Relaxed point defects in Mg2SeS (P-4m2)

Each is one defect in a periodic cell, named by the atoms that it adds and removes. Nearby atoms may have rearranged, and its site needn't be the most stable one. Unless it was free, the lattice is the bulk crystal's, which may come from another functional.

One interstitial Pd atom (Mg24PdS12Se12, charge +2), relaxed in r2SCAN:
49
Lattice="-4.1056 -8.2113 -5.7972 4.1056 -8.2113 5.7972 -8.2113 4.1056 5.7972" pbc="T T T"
Mg -4.175 -6.151 -3.88
S -2.002 -10.292 -2.75
S -6.302 -6.146 -2.771
S -2.055 -6.169 -2.623
Mg -1.96 -12.449 -1.54
Mg -6.203 -8.238 -1.451
Mg -6.25 -4.043 -1.479
Mg -2.021 -8.275 -1.336
Mg -2.078 -4.075 -1.317
Se -8.257 -8.173 0.038
Se -4.138 -8.218 0.033
Se -8.469 -3.96 0.007
Se -4.222 -4.083 0.054
Se 0.003 -4.072 0.136
Mg -4.043 -10.34 1.397
Mg -4.098 -6.155 1.513
Mg -8.314 -6.136 1.547
Mg 0.127 -10.335 1.607
Mg 0.004 -6.208 1.573
Mg -4.089 -2.059 1.588
Mg 0.087 -2.039 1.665
Mg -8.187 -2.083 1.863
S -6.152 -10.343 2.678
S -2.022 -10.347 2.818
S -6.205 -6.095 2.808
S -2.072 -6.237 2.916
S -2.023 -2.039 2.928
S 2.121 -10.309 3.012
S -6.106 -2.075 3.02
Mg -6.163 -8.215 3.909
Mg -6.238 -12.439 3.956
Mg -2.027 -8.331 4.203
Mg -1.981 -4.153 4.239
Mg 2.079 -8.188 4.283
Mg -6.126 -4.162 4.324
Mg -6.203 -0.016 4.357
Se 0.097 -4.206 5.745
Pd -6.173 -10.305 5.805
Se -4.279 -8.478 5.751
Se -7.981 -8.428 5.828
Se 0.004 -8.28 5.779
Se -4.042 -4.252 5.757
Se -8.05 -12.146 5.877
Se -8.134 -4.197 5.887
Mg -4.136 -2.133 7.174
Mg -4.196 -6.284 7.278
Mg -0.022 -6.229 7.279
S -2.116 -6.32 8.594
S -6.093 -2.119 8.658

One interstitial Pd atom (Mg24PdS12Se12, charge +4), loosely relaxed in r2SCAN:
49
Lattice="-4.1056 -8.2113 -5.7972 4.1056 -8.2113 5.7972 -8.2113 4.1056 5.7972" pbc="T T T"
S -2.047 -10.326 -2.846
S -6.4 -6.174 -2.704
Mg -2.074 -4.015 -1.588
Mg -2.111 -12.391 -1.526
Mg -2.091 -8.303 -1.522
Mg -6.204 -4.03 -1.528
Mg -6.195 -8.297 -1.431
Se -4.122 -4.127 -0.098
Se -4.109 -8.208 0.023
Se -8.436 -3.963 0
Se -4.066 -12.345 0.098
Se -8.171 -8.223 0.172
Mg -4.02 -10.255 1.519
Mg 0.062 -10.191 1.514
Mg -0.097 -6.164 1.502
Mg -4.054 -6.12 1.468
Mg -3.955 -2.129 1.503
Mg -8.268 -6.138 1.599
Mg 0.054 -2.144 1.573
Mg -0.354 -14.341 1.775
Mg -7.881 -2.074 1.754
S -10.267 -2.051 2.566
S -1.993 -10.295 2.839
S -6.14 -5.947 2.794
S -2.093 -6.168 2.941
S 1.953 -6.158 2.886
S -1.967 -2.061 2.912
S -5.909 -2.087 3.003
S -6.184 -10.31 3.249
Mg -6.163 -7.927 4.037
Mg -6.245 -12.677 4.078
Mg -1.954 -8.264 4.167
Mg 1.987 -8.159 4.216
Mg -1.977 -4.109 4.294
Mg -6.031 -4.078 4.393
Mg -6.081 -0.101 4.409
Se -4.234 -8.437 5.749
Se -8.207 -4.096 5.719
Se -8.253 -0.011 5.736
Se -8.115 -12.15 5.843
Pd -6.178 -10.282 5.804
Se -8.047 -8.373 5.801
Se 0.011 -8.28 5.803
Se -3.977 -4.14 5.91
Mg -4.168 -6.238 7.308
Mg -0.065 -6.243 7.302
Mg -4.206 -2.094 7.42
S -2.12 -6.437 8.62
S -6.145 -6.104 8.678

One interstitial Pd atom (Mg24PdS12Se12, charge -2), relaxed in r2SCAN:
49
Lattice="-4.1056 -8.2113 -5.7972 4.1056 -8.2113 5.7972 -8.2113 4.1056 5.7972" pbc="T T T"
Mg -3.831 -6.375 -4.098
S -6.071 -6.206 -2.954
S -1.991 -10.676 -2.564
S -1.972 -5.683 -2.598
Mg -2.009 -8.176 -1.961
Mg -5.994 -4.092 -1.704
Mg -6.132 -8.17 -1.469
Mg -2.025 -12.656 -1.312
Mg -1.997 -3.721 -1.316
Se -8.073 -4.092 -0.308
Se -4.008 -8.174 -0.075
Se -8.223 -8.111 0.016
Se 0.068 -12.49 0.115
Se -4.132 -3.997 0.069
Se 0.047 -3.886 0.174
Pd -10.211 -4.095 1.178
Mg -0.021 -10.255 1.347
Mg -0.078 -6.106 1.414
Mg -4.088 -10.211 1.456
Mg -4.133 -6.148 1.471
Mg -8.393 -5.992 1.636
Mg -8.379 -2.182 1.616
Mg -4.124 -1.974 1.598
Mg 0.234 -1.79 1.754
S -6.174 -10.212 2.797
S -2.01 -10.204 2.803
S -6.179 -6.15 2.867
S -2.082 -6.135 2.882
S -6.199 -1.993 2.912
S -2.033 -1.994 2.926
Mg 1.929 -8.196 4.109
Mg -6.178 -12.295 4.152
Mg -6.203 -4.082 4.22
Mg -2.035 -4.072 4.249
Mg -6.202 -8.21 4.256
Mg -2.088 -8.203 4.254
Mg -6.216 0.036 4.337
Se -8.276 -4.059 5.688
Se -4.121 -4.091 5.748
Se -4.13 -8.277 5.774
Se -0.027 -8.191 5.776
Se -0.053 -4.166 5.884
Mg -4.134 -6.188 7.251
Mg -4.149 -2.003 7.262
Mg 0.011 -6.198 7.396
S -6.219 -6.08 8.561
S -6.238 -2.092 8.577
S -2.1 -6.199 8.651
Se -4.24 -4.095 11.322

One interstitial Pd atom (Mg24PdS12Se12, charge -1, atomic moments summing to 0.4 μB), loosely relaxed in r2SCAN:
49
Lattice="-4.1056 -8.2113 -5.7972 4.1056 -8.2113 5.7972 -8.2113 4.1056 5.7972" pbc="T T T"
S -6.111 -6.178 -2.944
S -2.032 -10.511 -2.751
S -2.028 -5.86 -2.759
Mg -2.041 -8.183 -1.736
Mg -6.031 -4.093 -1.651
Mg -6.128 -8.184 -1.512
Mg -2.053 -12.5 -1.419
Mg -2.022 -3.875 -1.422
Se -8.093 -4.085 -0.181
Se -4.046 -8.186 -0.041
Se -8.2 -8.148 -0.005
Se -4.108 -4.041 0.036
Se 0.03 -3.992 0.069
Mg -0.008 -10.243 1.422
Pd -10.245 -4.092 1.38
Mg -4.097 -10.227 1.493
Mg -4.114 -6.146 1.494
Mg -0.042 -6.124 1.463
Mg 0.127 -14.459 1.574
Mg -8.287 -6.062 1.557
Mg -8.289 -2.108 1.554
Mg -4.122 -2.003 1.557
Mg 0.094 -1.931 1.615
S -2.023 -10.218 2.841
S -6.164 -10.228 2.853
S -6.163 -6.141 2.874
S -2.066 -6.133 2.888
S -6.181 -2.008 2.897
S -2.048 -2.017 2.901
Mg -6.156 -12.295 4.224
Mg 1.95 -8.192 4.168
Mg -6.194 -4.08 4.234
Mg -6.174 -8.194 4.256
Mg -2.077 -8.194 4.258
Mg -2.054 -4.076 4.258
Mg -6.172 0.029 4.296
Se -8.254 -4.068 5.733
Se -8.181 -8.281 5.834
Se -4.118 -8.231 5.784
Se -0.027 -8.189 5.787
Se -4.122 -4.082 5.763
Se -0.037 -4.122 5.84
Mg -4.11 -6.153 7.278
Mg -4.117 -2.013 7.282
Mg 0.002 -6.162 7.353
S -6.187 -6.095 8.61
S -6.197 -2.073 8.62
S -2.072 -6.163 8.675
Se -4.202 -4.101 11.435

One interstitial Pd atom (Mg24PdS12Se12, charge +1, atomic moments summing to 0.8 μB), relaxed in r2SCAN:
49
Lattice="-4.1056 -8.2113 -5.7972 4.1056 -8.2113 5.7972 -8.2113 4.1056 5.7972" pbc="T T T"
Mg -4.158 -6.172 -4.002
S -2.016 -10.291 -2.795
S -6.255 -6.166 -2.802
S -2.053 -6.177 -2.681
Mg -1.979 -12.412 -1.52
Mg -6.191 -8.243 -1.462
Mg -6.224 -4.081 -1.472
Mg -2.022 -8.269 -1.383
Mg -2.063 -4.094 -1.366
Se -4.125 -8.231 0.029
Se -8.364 -4.038 0.012
Se -4.179 -4.098 0.051
Se 0.007 -4.103 0.111
Se -12.24 -4.043 0.066
Mg -4.059 -10.333 1.445
Mg -4.095 -6.169 1.521
Mg -8.279 -6.148 1.53
Mg 0.081 -10.334 1.585
Mg 0.012 -6.209 1.576
Mg -4.099 -2.063 1.579
Mg 0.054 -2.049 1.624
Mg -8.193 -2.078 1.753
S -6.154 -10.331 2.738
S -6.188 -6.127 2.836
S -2.036 -10.334 2.861
S -2.063 -6.223 2.915
S -2.038 -2.056 2.932
S 2.102 -10.313 2.979
S -6.13 -2.076 2.99
Mg -6.162 -8.215 4.035
Mg -6.216 -12.423 4.068
Mg -2.042 -8.302 4.245
Mg 2.079 -8.221 4.3
Mg -6.141 -4.157 4.311
Mg -2.004 -4.152 4.254
Mg -6.194 -0.019 4.338
Pd -6.178 -10.305 5.803
Se -4.19 -8.373 5.76
Se -8.082 -8.342 5.829
Se 0.003 -8.272 5.794
Se -4.065 -4.212 5.768
Se 0.064 -4.187 5.765
Se -4.142 0.009 5.827
Se -8.153 -4.177 5.873
Mg -4.13 -2.122 7.225
Mg -4.165 -6.26 7.282
Mg -0.012 -6.22 7.295
S -2.095 -6.28 8.627
S -6.107 -2.114 8.689

One interstitial Pd atom (Mg24PdS12Se12, charge +3, atomic moments summing to 0.8 μB), relaxed in r2SCAN:
49
Lattice="-4.1056 -8.2113 -5.7972 4.1056 -8.2113 5.7972 -8.2113 4.1056 5.7972" pbc="T T T"
S -2.031 -10.301 -2.813
S -6.357 -6.156 -2.745
Mg -2.05 -12.402 -1.532
Mg -2.062 -8.265 -1.465
Mg -2.075 -4.062 -1.498
Mg -6.22 -4.03 -1.514
Mg -6.195 -8.265 -1.447
Se -4.047 -12.358 0.034
Se -4.118 -8.205 0.022
Se -4.158 -4.101 -0.041
Se -0.026 -4.098 0.011
Se -8.442 -3.959 -0.002
Se -8.206 -8.191 0.106
Mg -4.059 -10.277 1.486
Mg -0.052 -6.176 1.531
Mg -4.072 -6.126 1.484
Mg -4.006 -2.092 1.529
Mg 0.078 -10.245 1.551
Mg -8.286 -6.129 1.572
Mg 0.069 -2.094 1.595
Mg -0.236 -14.353 1.815
Mg -8.002 -2.077 1.789
S -2.017 -10.306 2.831
S -6.166 -5.995 2.799
S -10.267 -2.06 2.832
S -2.084 -6.189 2.929
S 2.028 -6.175 2.874
S -1.986 -2.046 2.913
S -6.164 -10.303 2.981
S -5.988 -2.074 3.001
Mg -6.234 -12.562 4.016
Mg -6.164 -8.027 3.993
Mg -1.994 -8.283 4.188
Mg 2.027 -8.168 4.237
Mg -1.982 -4.12 4.271
Mg -6.07 -4.099 4.366
Mg -6.13 -0.058 4.379
Se -8.085 -12.15 5.84
Pd -6.173 -10.284 5.801
Se -8.024 -8.385 5.81
Se -4.253 -8.437 5.755
Se 0.009 -8.27 5.784
Se -4.007 -4.174 5.849
Se -8.183 -4.131 5.788
Mg -4.182 -6.246 7.297
Mg -0.047 -6.228 7.282
Mg -4.159 -2.093 7.321
S -2.115 -6.375 8.605
S -6.129 -6.146 8.729

One interstitial Pd atom (Mg48PdS24Se24), loosely relaxed in r2SCAN:
97
Lattice="8.2113 0 -11.5945 4.1056 12.3169 -5.7972 8.2113 4.1056 11.5945" pbc="T T T"
S 10.259 10.266 -14.487
Mg 10.265 8.21 -13.115
Mg 10.269 12.317 -13.114
Mg 14.366 12.314 -13.096
Se 8.215 4.097 -11.587
Se 8.212 8.208 -11.59
Se 12.314 8.193 -11.586
Se 12.316 12.315 -11.584
Mg 8.209 2.039 -10.065
Mg 12.315 6.144 -10.061
Mg 8.209 6.153 -10.068
Mg 8.212 10.264 -10.068
Mg 12.33 10.253 -10.079
Mg 16.41 14.358 -10.084
S 6.154 2.048 -8.692
S 6.158 6.16 -8.689
S 10.261 6.181 -8.693
S 6.163 10.258 -8.689
S 10.278 10.258 -8.712
S 14.375 10.262 -8.694
S 10.271 2.12 -8.647
Mg 10.338 12.316 -7.375
Mg 6.162 4.104 -7.322
Mg 10.262 4.168 -7.287
Mg 6.159 8.212 -7.309
Mg 10.26 8.225 -7.316
Mg 14.373 8.21 -7.318
Mg 6.161 12.313 -7.314
Mg 14.387 12.316 -7.323
Se 8.291 12.313 -5.853
Se 4.11 0.001 -5.794
Se 4.109 4.106 -5.795
Se 8.208 4.119 -5.789
Se 12.32 4.112 -5.785
Se 4.108 8.217 -5.789
Se 8.213 8.219 -5.789
Se 12.315 8.221 -5.803
Se 12.338 12.317 -5.798
Se 16.432 12.315 -5.794
Mg 4.105 2.052 -4.27
Mg 8.219 2.06 -4.283
Mg 4.104 6.162 -4.272
Mg 8.204 6.169 -4.267
Mg 12.305 6.175 -4.28
Mg 4.098 10.275 -4.265
Mg 8.219 10.269 -4.261
Mg 12.321 10.264 -4.27
Mg 16.425 10.262 -4.27
Mg 12.32 14.368 -4.27
Mg 16.421 14.368 -4.272
Pd 6.127 12.329 -4.246
S 2.057 2.054 -2.889
S 6.17 2.059 -2.912
S 10.263 2.054 -2.899
S 6.155 6.135 -2.895
S 2.054 6.155 -2.893
S 10.259 6.158 -2.897
S 14.356 6.173 -2.912
S 6.162 10.194 -2.854
S 10.273 10.264 -2.891
S 14.372 10.264 -2.893
S 10.273 14.365 -2.891
S 14.371 14.369 -2.894
Mg 14.291 4.104 -1.589
Mg 2.055 4.104 -1.514
Mg 6.153 4.092 -1.515
Mg 10.248 4.106 -1.523
Mg 6.16 8.148 -1.487
Mg 10.266 8.21 -1.52
Mg 14.375 8.212 -1.516
Mg 10.263 12.315 -1.517
Mg 14.372 12.316 -1.518
Se 16.339 4.101 -0.074
Se 4.106 4.092 0.01
Se 8.203 4.103 0.006
Se 12.3 4.103 -0.003
Se 8.22 8.203 0.013
Se 12.318 8.212 0.003
Se 8.212 12.305 0.002
Se 12.319 12.318 0.006
Mg 4.115 2.041 1.537
Mg 8.215 6.151 1.535
Mg 12.318 6.158 1.523
Mg 8.217 10.261 1.53
Mg 12.319 10.264 1.528
Mg 12.321 14.371 1.531
S 6.159 6.155 2.905
S 10.269 6.155 2.906
S 10.269 10.263 2.905
S 10.248 14.355 2.88
Mg 6.159 4.102 4.279
Mg 10.267 4.103 4.282
Mg 10.267 8.21 4.278
Mg 10.271 12.318 4.279
Se 8.211 4.105 5.802
Se 8.215 8.207 5.802
Mg 8.215 6.155 7.33
